Relaxed crystal structures

Cs2Sr2(CO3)3 (I213), relaxed in r2SCAN:
{"group": "I2_13", "cell": {"a": 10.059}, "sites": [["Cs", "8a", 0.055, 0.055, 0.055], ["Sr", "8a", 0.2968, 0.2968, 0.2968], ["C", "12b", 0.4052, 0, 0.25], ["O", "12b", 0.2768, 0, 0.25], ["O", "24c", 0.4682, 0.1112, 0.2537]]}

SrSb2O2(CO3)2 (Ccc2), relaxed in PBEsol:
{"group": "Ccc2", "cell": {"a": 5.438, "b": 21.745, "c": 5.668}, "sites": [["Sr", "4c", 0.25, 0.25, 0], ["Sb", "8d", 0.2517, 0.4445, 0.1461], ["C", "8d", 0.262, 0.3418, 0.4968], ["O", "8d", 0.2898, 0.4026, 0.4891], ["O", "8d", 0.3909, 0.313, 0.6477], ["O", "8d", 0.1107, 0.3168, 0.3545], ["O", "4a", 0, 0, 0.3045], ["O", "4b", 0, 0.5, 0.3083]]}

SrSb2O2(CO3)2 (Ccc2), relaxed in r2SCAN:
{"group": "Ccc2", "cell": {"a": 5.494, "b": 21.644, "c": 5.832}, "sites": [["Sr", "4c", 0.25, 0.25, 0], ["Sb", "8d", 0.2503, 0.4445, 0.1631], ["C", "8d", 0.2603, 0.3412, 0.4974], ["O", "8d", 0.284, 0.4023, 0.487], ["O", "8d", 0.3876, 0.3136, 0.6464], ["O", "8d", 0.1142, 0.3152, 0.3592], ["O", "4a", 0, 0, 0.2982], ["O", "4b", 0, 0.5, 0.3059]]}
